Relaxed surfaces of Sr2Fe2O5 (Pbam)

Miller indices refer to the conventional cell with roughly a = 5.5 Å, b = 10.7 Å, c = 3.9 Å. A slab's termination, or an adsorbate's site, needn't be the most stable one. Unless it was free, the lattice is the bulk crystal's, which may come from another functional.

A (221) slab (24 Fe, 60 O and 24 Sr atoms, net moment 4 μB), relaxed in r2SCAN+rVV10 with the first 44 atoms held:
108
Lattice="9.3554 0 0 3.3053 11.7925 0 0 0 28.9062" pbc="T T F"
O 11.358 9.731 12.007
Sr 6.772 10.072 12.013
O 7.7 5.38 12.154
O 3.022 5.666 12.271
O 9.078 11.135 12.497
O 4.401 11.422 12.614
Sr 5.328 6.729 12.755
O 10.097 7.071 12.761
Fe 6.744 3.818 12.911
Fe 3.704 9.707 12.93
Sr 8.145 0.726 13.016
O 3.375 0.974 13.251
O 5.91 2.081 13.419
O 7.563 7.977 13.419
O 8.445 3.187 13.586
Sr 3.675 3.435 13.821
Fe 5.076 0.343 13.926
Fe 2.066 6.247 13.907
O 5.028 8.883 14.076
Sr 9.797 9.224 14.082
O 1.369 4.532 14.223
O 6.047 4.819 14.34
O 12.103 10.287 14.566
O 7.426 10.574 14.683
Sr 8.353 5.882 14.824
O 3.767 6.223 14.83
Fe 9.769 2.97 14.98
Fe 6.729 8.859 14.999
Sr 5.12 11.671 15.085
O 6.4 0.126 15.32
O 8.935 1.233 15.488
O 10.588 7.129 15.488
O 2.114 2.339 15.655
Sr 6.7 2.587 15.89
Fe 5.091 5.399 15.976
Fe 11.406 11.288 15.995
O 8.053 8.035 16.145
Sr 3.467 8.376 16.151
O 4.394 3.684 16.292
O 9.072 3.971 16.409
O 5.773 9.44 16.635
O 10.451 9.726 16.752
Sr 2.023 5.034 16.893
O 6.792 5.375 16.899
O 10.558 6.952 7.745
Fe 2.53 8.219 8.079
O 9.352 1.081 8.497
O 4.291 8.683 8.465
Sr 8.717 8.525 8.737
Fe 10.154 5.475 8.821
Sr 1.889 2.404 9.09
O 9.131 3.849 9.161
O 10.956 9.379 9.273
O 6.67 2.647 9.516
O 2.373 4.836 9.515
Fe 8.264 1.921 9.565
Sr 6.917 4.976 9.816
Fe 5.243 7.914 9.845
Sr 3.724 10.882 9.838
O 4.725 6.174 10.092
O 8.433 10.397 10.073
O 9.347 6.53 10.186
O 2.679 0.322 10.333
O 7.611 0.426 10.486
O 7.023 7.803 10.495
Fe 3.733 4.662 10.848
Fe 10.096 10.525 10.772
Sr 5.086 1.407 10.942
Sr 2.251 7.524 10.89
O 9.721 1.915 11.15
O 2.909 2.937 11.364
O 4.497 8.783 11.366
O 5.39 4.053 11.597
Fe 2.022 1.18 11.838
Sr 9.979 4.249 11.789
Fe 8.379 7.089 11.81
Fe 3.468 2.133 17.069
Fe 9.771 8.017 17.096
Sr 8.171 10.857 17.117
O 3.405 11.053 17.31
O 2.581 0.377 17.543
O 4.298 6.323 17.54
O 5.124 1.398 17.756
Sr 9.758 1.907 17.964
Sr 6.544 7.582 18.016
Fe 8.054 4.581 18.134
Fe 5.062 10.444 18.059
O 7.234 2.888 18.42
O 11.127 7.303 18.412
O 2.811 2.991 18.573
O 8.803 8.576 18.721
O 9.717 4.709 18.833
O 4.07 8.932 18.815
Sr 5.07 4.224 19.069
Fe 3.552 7.192 19.061
Sr 11.234 10.129 19.09
Fe 6.581 1.392 19.341
O 8.175 0.666 19.39
O 6.422 10.27 19.392
O 7.195 5.727 19.633
O 9.02 11.257 19.745
Sr 3.6 0.909 19.816
Fe 7.996 9.631 20.085
Sr 9.433 6.581 20.169
O 5.493 2.232 20.409
O 4.504 6.423 20.441
Fe 6.265 6.887 20.827
O 7.593 8.154 21.162

A (021) slab (16 Fe, 40 O and 16 Sr atoms), relaxed in r2SCAN+rVV10:
72
Lattice="5.5608 0 0 0 13.2539 0 0 0 27.7877" pbc="T T F"
O 0.515 0.843 7.692
Sr 1.281 3.105 8.453
Sr 1.367 9.879 8.472
O 5.194 5.387 8.742
Fe 1.439 13.084 8.669
O 3.644 2.832 8.83
Fe 1.137 6.342 8.833
O 4.515 9.495 8.77
O 2.908 12.053 8.818
O 0.241 11.885 9.327
O 2.478 5.266 9.358
Fe 4.113 4.291 9.801
O 1.253 7.879 9.777
Fe 4.095 10.925 9.834
Sr 4.346 0.868 9.891
O 1.75 0.998 9.988
Sr 3.942 7.48 9.96
O 0.172 3.143 10.706
O 2.622 9.902 10.751
Fe 1.415 1.997 11.644
O 3.963 5.149 11.645
Sr 1.27 5.3 11.631
Fe 1.384 8.646 11.601
O 4.421 11.795 11.614
Sr 1.515 11.993 11.62
O 5.305 7.724 12.097
O 3.066 1.121 12.219
O 2.541 7.411 12.402
O 0.274 0.773 12.483
O 1.692 3.328 13.021
Fe 4.197 6.505 13.006
O 1.085 9.932 13.049
Fe 4.18 13.129 13.021
Sr 4.371 3.105 13.084
Sr 4.016 9.739 13.1
O 0.032 5.368 13.9
O 2.812 11.935 13.887
Sr 1.59 0.944 14.704
O 3.866 7.371 14.738
Sr 1.235 7.565 14.688
O 4.473 0.721 14.766
Fe 1.4 4.175 14.767
Fe 1.416 10.798 14.782
O 3.054 3.276 15.304
O 5.322 9.892 15.386
O 0.285 2.929 15.569
O 2.525 9.579 15.69
Fe 4.195 2.053 16.143
O 1.183 12.154 16.142
Sr 4.295 5.311 16.168
O 1.641 5.509 16.174
Fe 4.165 8.657 16.186
Sr 4.05 12.003 16.156
O 5.403 7.401 17.037
O 2.953 0.906 17.082
O 4.531 3.051 17.8
Sr 1.161 9.823 17.828
Sr 1.565 3.181 17.897
Fe 1.315 6.378 17.954
O 4.033 9.425 18.011
Fe 1.333 13.012 17.987
O 5.259 12.037 18.43
O 3.021 5.418 18.46
O 0.864 1.217 18.958
O 0.127 5.25 18.97
O 1.735 7.808 19.018
Fe 3.918 10.961 18.955
O 2.413 11.916 19.045
Fe 4.22 4.219 19.119
Sr 4.062 0.944 19.334
Sr 4.147 7.424 19.315
O 3.296 3.206 20.096

A (201) slab (24 Fe, 60 O and 24 Sr atoms), relaxed in r2SCAN+rVV10:
108
Lattice="9.3554 0 0 0 10.9117 0 0 0 28.8363" pbc="T T F"
Fe 2.16 9.581 7.981
Fe 1.647 4.485 8.442
O 0.205 5.572 8.409
O 3.858 9.982 8.374
Sr 4.005 6.922 8.637
O 1.646 7.975 8.559
O 6.07 8.343 8.769
Sr 8.121 9.635 8.799
O 1.124 2.777 8.86
O 1.164 10.791 8.867
Sr 3.397 1.517 9.029
Sr 7.882 3.774 8.996
O 5.612 2.622 9.052
O 3.332 4.566 9.133
O 5.837 5.321 9.085
O 8.046 1.058 9.263
Fe 0.534 6.762 9.849
Fe 0.361 1.405 9.896
Fe 4.988 4.054 9.946
Fe 5.112 9.505 9.862
O 9.024 8.309 10.662
O 4.284 8.086 10.84
Sr 6.682 6.886 10.88
O 6.725 9.842 10.917
O 4.212 0.061 10.954
O 2.037 6.579 10.967
Sr 1.984 9.461 11.025
O 8.782 5.523 11.09
Sr 6.48 1.424 11.154
O 8.839 2.67 11.227
O 3.987 2.983 11.182
O 1.71 1.102 11.293
Sr 1.707 4.065 11.373
O 6.318 4.229 11.36
Fe 3.41 1.433 12.149
Fe 8.063 4.079 12.195
Fe 3.448 6.893 12.202
Fe 8.127 9.476 12.157
O 5.167 6.555 12.965
O 0.476 9.772 12.986
Sr 0.361 6.858 13.144
O 7.451 8.019 13.105
Sr 5.076 9.531 13.119
O 2.797 8.364 13.18
Sr 0.154 1.407 13.413
Sr 4.835 4.04 13.423
O 2.634 5.461 13.373
O 7.318 10.902 13.358
O 4.762 1.091 13.477
O 2.471 2.57 13.505
O 7.186 2.882 13.505
O 0.1 4.38 13.543
Fe 6.454 1.417 14.4
Fe 6.461 6.874 14.36
Fe 1.781 9.494 14.436
Fe 1.773 4.037 14.476
O 8.134 6.532 15.294
O 1.048 8.029 15.332
O 5.763 8.342 15.332
Sr 3.399 6.872 15.413
Sr 8.08 9.505 15.423
O 3.472 9.82 15.359
O 0.917 0.01 15.478
O 5.6 5.451 15.464
Sr 3.158 1.381 15.717
O 5.437 2.547 15.656
O 0.783 2.893 15.732
Sr 7.873 4.054 15.692
O 7.758 1.14 15.85
O 3.067 4.356 15.871
Fe 4.786 4.019 16.634
Fe 0.171 6.833 16.642
Fe 0.107 1.435 16.68
Fe 4.825 9.479 16.687
O 1.916 6.682 17.476
Sr 6.527 6.847 17.464
O 6.524 9.809 17.543
O 8.751 8.242 17.609
O 8.808 5.388 17.746
O 4.247 7.928 17.655
Sr 1.754 9.488 17.683
Sr 6.25 1.45 17.811
O 1.509 1.069 17.919
O 6.198 4.332 17.869
O 4.023 10.85 17.882
O 3.95 2.826 17.997
Sr 1.552 4.026 17.956
O 8.566 2.603 18.175
Fe 3.247 6.858 18.89
Fe 7.873 9.506 18.94
Fe 3.122 1.407 18.974
Fe 7.7 4.15 18.988
O 0.188 9.853 19.573
O 4.902 6.346 19.703
O 2.398 5.59 19.752
Sr 0.352 7.137 19.84
O 2.623 8.29 19.785
Sr 4.837 9.395 19.808
O 7.071 0.121 19.97
Sr 0.113 1.277 20.038
O 7.111 8.135 19.976
O 2.164 2.568 20.067
Sr 4.229 3.989 20.2
O 6.589 2.937 20.277
O 8.029 5.34 20.427
Fe 6.587 6.427 20.394
O 4.376 0.93 20.463
Fe 6.074 1.331 20.855

A (130) slab (32 Fe, 80 O and 32 Sr atoms), relaxed in r2SCAN+rVV10:
144
Lattice="7.5234 0 0 0 19.9341 0 0 0 26.9363" pbc="T T F"
O 0 13.189 7.621
O 3.762 13.189 7.621
Fe 1.881 13.646 7.895
Fe 5.643 13.646 7.895
Sr 0 3.899 8.006
Sr 3.762 3.899 8.006
O 1.881 5.721 8.086
O 5.643 5.721 8.086
O 1.881 15.43 8.395
O 5.643 15.43 8.395
Sr 0 7.468 8.491
Sr 3.762 7.468 8.491
Fe 1.881 17.308 8.712
Fe 5.643 17.308 8.712
O 0 1.462 8.772
O 3.762 1.462 8.772
O 1.881 9.236 8.858
O 5.643 9.236 8.858
O 1.881 19.139 9.015
O 5.643 19.139 9.015
Fe 1.881 1.156 9.195
Fe 5.643 1.156 9.195
O 0 17.173 9.225
O 3.762 17.173 9.225
Sr 0 11.064 9.365
Sr 3.762 11.064 9.365
O 1.881 3.29 9.454
O 5.643 3.29 9.454
O 1.881 12.871 9.641
O 5.643 12.871 9.641
Fe 1.881 5.099 10.028
Fe 5.643 5.099 10.028
O 0 5.511 10.102
O 3.762 5.511 10.102
Sr 0 14.884 10.128
Sr 3.762 14.884 10.128
O 0 8.451 10.75
O 3.762 8.451 10.75
Fe 1.881 8.907 10.79
Fe 5.643 8.907 10.79
Sr 0 19.065 10.767
Sr 3.762 19.065 10.767
O 1.881 1.068 11.122
O 5.643 1.068 11.122
Sr 0 2.82 11.421
Sr 3.762 2.82 11.421
O 1.881 10.708 11.365
O 5.643 10.708 11.365
Fe 1.881 12.672 11.529
Fe 5.643 12.672 11.529
O 1.881 4.662 11.958
O 5.643 4.662 11.958
O 0 12.571 11.971
O 3.762 12.571 11.971
O 1.881 14.593 11.955
O 5.643 14.593 11.955
O 0 16.613 12.042
O 3.762 16.613 12.042
Fe 1.881 16.56 12.408
Fe 5.643 16.56 12.408
Sr 0 6.453 12.487
Sr 3.762 6.453 12.487
O 1.881 18.538 12.486
O 5.643 18.538 12.486
O 1.881 8.23 12.667
O 5.643 8.23 12.667
Fe 1.881 0.403 13.025
Fe 5.643 0.403 13.025
O 0 0.857 13.123
O 3.762 0.857 13.123
Sr 0 10.197 13.117
Sr 3.762 10.197 13.117
O 0 3.797 13.813
O 3.762 3.797 13.813
Sr 0 14.391 13.819
Sr 3.762 14.391 13.819
Fe 1.881 4.251 13.911
Fe 5.643 4.251 13.911
O 1.881 16.358 14.269
O 5.643 16.358 14.269
Sr 0 18.135 14.45
Sr 3.762 18.135 14.45
O 1.881 6.05 14.45
O 5.643 6.05 14.45
Fe 1.881 8.028 14.529
Fe 5.643 8.028 14.529
O 0 7.975 14.895
O 3.762 7.975 14.895
O 1.881 9.994 14.981
O 5.643 9.994 14.981
O 0 12.016 14.965
O 3.762 12.016 14.965
O 1.881 19.926 14.979
O 5.643 19.926 14.979
Fe 1.881 11.916 15.408
Fe 5.643 11.916 15.408
Sr 0 1.833 15.515
Sr 3.762 1.833 15.515
O 1.881 13.88 15.571
O 5.643 13.88 15.571
O 1.881 3.586 15.814
O 5.643 3.586 15.814
Fe 1.881 15.68 16.147
Fe 5.643 15.68 16.147
Sr 0 5.523 16.17
Sr 3.762 5.523 16.17
O 0 16.137 16.187
O 3.762 16.137 16.187
Sr 0 9.704 16.808
Sr 3.762 9.704 16.808
O 0 19.077 16.834
O 3.762 19.077 16.834
Fe 1.881 19.489 16.909
Fe 5.643 19.489 16.909
O 1.881 11.716 17.295
O 5.643 11.716 17.295
O 1.881 1.363 17.482
O 5.643 1.363 17.482
Sr 0 13.524 17.572
Sr 3.762 13.524 17.572
Fe 1.881 3.498 17.741
Fe 5.643 3.498 17.741
O 0 7.415 17.712
O 3.762 7.415 17.712
O 1.881 5.449 17.922
O 5.643 5.449 17.922
O 1.881 15.352 18.078
O 5.643 15.352 18.078
O 0 3.192 18.164
O 3.762 3.192 18.164
Fe 1.881 7.28 18.224
Fe 5.643 7.28 18.224
Sr 0 17.12 18.445
Sr 3.762 17.12 18.445
O 1.881 9.158 18.541
O 5.643 9.158 18.541
Sr 0 0.754 18.93
Sr 3.762 0.754 18.93
O 1.881 18.867 18.85
O 5.643 18.867 18.85
Fe 1.881 10.942 19.042
Fe 5.643 10.942 19.042
O 0 11.399 19.316
O 3.762 11.399 19.316

A (140) slab (40 Fe, 100 O and 40 Sr atoms), relaxed in r2SCAN+rVV10:
180
Lattice="7.5234 0 0 0 24.7756 0 0 0 28.9491" pbc="T T F"
Sr 3.776 19.609 8.045
Sr 7.509 19.609 8.045
O 5.643 21.34 8.33
O 0.081 17.048 8.45
O 3.68 17.048 8.45
O 1.881 21.35 8.363
O 5.643 14.888 8.707
O 0 3.975 8.774
O 3.762 3.975 8.774
Fe 5.643 16.678 8.929
Fe 1.881 17.011 8.953
Sr 3.769 23.048 8.961
Sr 7.516 23.048 8.961
Fe 1.881 4.405 9.093
Fe 5.643 4.401 9.093
O 5.643 18.761 9.384
O 1.881 18.834 9.481
O 1.881 24.714 9.538
O 5.643 24.718 9.539
O 1.881 6.113 9.8
O 5.643 6.108 9.804
Fe 5.643 20.478 10.218
Fe 1.881 20.558 10.247
Sr 0.001 1.692 10.263
Sr 3.761 1.692 10.263
Fe 1.881 7.949 10.333
Fe 5.643 7.938 10.335
Sr 3.849 14.403 10.252
Sr 7.436 14.403 10.252
O 3.771 20.911 10.329
O 7.514 20.911 10.329
O 1.881 16.216 10.643
O 1.881 3.436 10.744
O 5.643 3.433 10.744
O 0.002 7.742 10.826
O 3.76 7.742 10.826
O 1.881 9.715 10.886
O 5.643 9.699 10.892
O 5.643 16.459 10.897
O 3.775 11.932 10.978
O 7.51 11.932 10.978
Fe 5.643 11.615 11.303
Fe 1.881 11.653 11.315
O -0.001 23.715 11.327
O 3.762 23.715 11.327
Sr 3.773 18.057 11.364
Sr 7.512 18.057 11.364
Fe 1.881 24.15 11.422
Fe 5.643 24.154 11.424
Sr 0.001 5.371 11.452
Sr 3.76 5.371 11.452
O 1.881 13.688 11.765
O 5.643 13.759 11.845
O 1.881 19.844 12.071
O 5.643 19.793 12.058
O 1.881 1.087 12.21
O 5.643 1.089 12.212
Fe 1.881 3.014 12.595
Fe 5.643 3.015 12.595
Sr 0.004 9.44 12.577
Sr 3.758 9.44 12.577
Fe 1.881 15.369 12.588
Fe 5.643 15.474 12.625
O 0.042 15.872 12.725
O 3.72 15.872 12.725
Sr 3.768 21.521 12.831
Sr 7.517 21.521 12.831
O 0 2.86 13.021
O 3.761 2.86 13.021
O 1.881 4.864 13.242
O 5.643 4.865 13.241
O 1.881 11.324 13.215
O 5.643 11.316 13.209
O 1.881 23.248 13.202
O 5.643 23.253 13.203
O 0.001 6.852 13.566
O 3.76 6.852 13.566
Sr 3.777 13.038 13.672
Sr 7.508 13.038 13.672
O 0.003 18.723 13.792
O 3.759 18.723 13.792
Sr 0 0.37 13.883
Sr 3.761 0.37 13.883
Fe 1.881 6.753 13.918
Fe 5.643 6.755 13.918
Fe 5.643 19.148 13.974
Fe 1.881 19.162 13.977
O 1.881 8.705 14.245
O 5.643 8.701 14.228
O 1.881 14.699 14.458
O 5.643 14.882 14.491
O 1.881 20.881 14.721
O 5.643 20.876 14.704
Fe 1.881 10.433 14.975
Fe 5.643 10.419 14.972
Fe 1.881 22.827 15.031
Fe 5.643 22.828 15.031
Sr 0 4.435 15.066
Sr 3.762 4.435 15.066
O 3.765 10.858 15.157
O 7.52 10.858 15.157
Sr 0.015 16.543 15.277
Sr 3.747 16.543 15.277
O 3.763 22.729 15.383
O 7.522 22.729 15.383
O 1.881 6.328 15.746
O 5.643 6.333 15.748
O 1.881 18.266 15.74
O 5.643 18.258 15.734
O 1.881 24.716 15.708
O 5.643 24.717 15.707
O 0 1.946 15.928
O 3.762 1.946 15.928
Sr 0.006 8.061 16.118
Sr 3.755 8.061 16.118
O 3.804 13.709 16.224
O 7.481 13.709 16.224
Fe 1.881 14.107 16.324
Fe 1.881 1.791 16.354
Fe 5.643 1.792 16.355
Fe 5.643 14.212 16.361
Sr 3.766 20.141 16.372
Sr 7.519 20.141 16.372
O 1.881 3.717 16.737
O 5.643 3.718 16.739
O 5.643 9.737 16.878
O 1.881 9.788 16.891
O 1.881 15.822 17.104
O 5.643 15.893 17.184
Fe 1.881 5.428 17.525
Fe 5.643 5.431 17.527
Sr 3.763 24.21 17.497
Sr 7.522 24.21 17.497
O 0.001 5.866 17.622
O 3.761 5.866 17.622
Sr 0.012 11.524 17.585
Sr 3.75 11.524 17.585
Fe 5.643 17.928 17.634
Fe 1.881 17.966 17.646
O 0.014 17.649 17.972
O 3.748 17.649 17.972
O 1.881 13.122 18.052
O 1.881 19.882 18.057
O 5.643 19.866 18.064
O 3.764 21.84 18.123
O 7.522 21.84 18.123
O 1.881 1.373 18.206
O 5.643 1.37 18.205
O 5.643 13.365 18.306
O 0.01 8.67 18.62
O 3.752 8.67 18.62
Fe 1.881 21.643 18.614
Fe 5.643 21.633 18.616
Sr 3.763 3.113 18.686
Sr 7.523 3.113 18.686
Fe 5.643 9.023 18.702
Fe 1.881 9.103 18.731
Sr 0.088 15.179 18.697
Sr 3.674 15.179 18.697
O 1.881 23.474 19.145
O 5.643 23.468 19.149
O 1.881 4.864 19.41
O 5.643 4.867 19.411
O 5.643 10.747 19.469
O 1.881 10.821 19.565
Fe 1.881 0.405 19.856
Fe 5.643 0.401 19.856
Sr 0.007 6.533 19.989
Sr 3.754 6.533 19.989
Fe 5.643 12.57 19.996
Fe 1.881 12.903 20.02
O 0 0.831 20.175
O 3.762 0.831 20.175
O 1.881 14.693 20.242
O 3.843 12.533 20.5
O 7.442 12.533 20.5
O 1.881 8.241 20.619
O 5.643 8.231 20.586
Sr 0.014 9.972 20.904
Sr 3.748 9.972 20.904

A (010) slab (16 Fe, 40 O and 16 Sr atoms), relaxed in r2SCAN+rVV10:
72
Lattice="7.5234 0 0 0 10.9117 0 0 0 26.5216" pbc="T T F"
O 5.643 2.472 7.985
O 1.881 2.295 8.071
O 5.643 5.757 8.073
O 3.763 9.636 8.671
O 7.522 9.636 8.671
Fe 5.643 4.072 8.818
Sr 3.828 6.8 9.007
Sr 7.457 6.8 9.007
Sr 3.825 1.445 9.082
Sr 7.46 1.445 9.082
Fe 1.881 3.766 9.114
Fe 1.881 9.579 9.168
Fe 5.643 9.584 9.158
O 0.154 4.403 9.38
O 3.608 4.403 9.38
O 1.881 7.981 10.124
O 5.643 8.051 10.203
O 1.881 10.835 10.542
O 5.643 10.904 10.474
O 5.643 2.938 10.711
O 1.881 2.832 10.795
O 3.771 6.587 11.555
O 7.514 6.587 11.555
Fe 5.643 1.471 11.848
Sr 3.768 9.507 11.755
Sr 7.517 9.507 11.755
Fe 1.881 1.379 11.898
Fe 1.881 6.87 11.868
Fe 5.643 6.883 11.903
Sr 3.767 4.068 11.951
Sr 7.518 4.068 11.951
O 3.777 1.078 12.195
O 7.508 1.078 12.195
O 1.881 8.348 13.003
O 5.643 8.385 13.006
O 1.881 5.442 13.237
O 5.643 5.47 13.284
O 1.881 2.526 13.515
O 5.643 2.564 13.518
O 0.015 9.833 14.327
O 3.746 9.833 14.327
Fe 1.881 4.028 14.619
Sr 0.006 6.843 14.571
Sr 3.756 6.843 14.571
Fe 5.643 9.532 14.624
Fe 5.643 4.042 14.654
Fe 1.881 9.44 14.674
Sr 0.006 1.404 14.766
Sr 3.756 1.404 14.766
O 0.01 4.324 14.966
O 3.752 4.324 14.966
O 5.643 8.08 15.726
O 1.881 7.973 15.81
O 1.881 0.008 16.048
O 5.643 0.076 15.98
O 1.881 2.86 16.319
O 5.643 2.931 16.398
O 3.916 6.508 17.141
O 7.369 6.508 17.141
Fe 1.881 1.327 17.364
Fe 5.643 1.332 17.353
Fe 5.643 7.146 17.407
Sr 0.064 9.467 17.439
Sr 3.698 9.467 17.439
Sr 0.066 4.112 17.515
Sr 3.695 4.112 17.515
Fe 1.881 6.839 17.703
O 0.002 1.276 17.851
O 3.76 1.276 17.851
O 1.881 5.155 18.448
O 1.881 8.439 18.537
O 5.643 8.617 18.45
